Relaxed point defects in TiSi2 (Cmcm)

Each is one defect in a periodic cell, named by the atoms that it adds and removes. Nearby atoms may have rearranged, and its site needn't be the most stable one. Unless it was free, the lattice is the bulk crystal's, which may come from another functional.

S in place of one Si atom (SSi35Ti18), relaxed in r2SCAN:
54
Lattice="5.2892 -6.7547 3.5666 5.2892 6.7547 3.5666 0 0 10.6998" pbc="T T T"
Si 3.469 3.372 2.614
Ti 3.524 -1.39 2.676
Si 1.769 0.804 2.694
Ti 5.289 -5.354 4.458
Si 3.54 -3.37 4.48
Si 1.748 -0.804 4.451
Si 5.289 -0.806 4.458
Ti 3.556 1.435 4.461
S 5.289 3.375 4.458
Si 5.308 -3.382 6.242
Ti 3.524 -1.392 6.241
Ti 7.054 -1.39 6.24
Si 1.769 0.779 6.236
Si 8.809 0.804 6.223
Ti 5.291 5.319 6.21
Si 5.29 0.742 6.26
Si 3.469 3.373 6.305
Si 7.109 3.372 6.303
Ti 5.3 -5.348 8.035
Si 3.544 -3.371 8.009
Si 7.074 -3.368 8.031
Si 1.751 -0.791 8.031
Si 5.287 -0.811 8.037
Si 8.794 -0.737 8.023
Ti 3.525 1.393 8.024
Ti 7.056 1.394 8.027
Si 5.288 3.376 8.008
Si 5.289 -3.384 9.808
Ti 3.518 -1.39 9.808
Ti 7.06 -1.39 9.809
Si 1.751 0.805 9.796
Si 5.289 0.785 9.808
Si 8.827 0.805 9.821
Si 3.531 3.374 9.806
Si 7.047 3.374 9.81
Ti 5.289 5.357 9.808
Ti 5.278 -5.348 11.582
Si 3.505 -3.368 11.586
Si 7.034 -3.371 11.607
Si 5.291 -0.811 11.579
Si 8.828 -0.791 11.586
Si 1.785 -0.737 11.593
Ti 3.522 1.394 11.589
Ti 7.053 1.393 11.593
Si 5.29 3.376 11.608
Si 7.109 3.373 13.312
Si 5.271 -3.382 13.374
Ti 7.054 -1.392 13.375
Si 5.289 0.742 13.356
Si 8.81 0.779 13.381
Ti 5.287 5.319 13.406
Si 7.039 -3.37 15.136
Si 8.831 -0.804 15.165
Ti 7.023 1.435 15.155
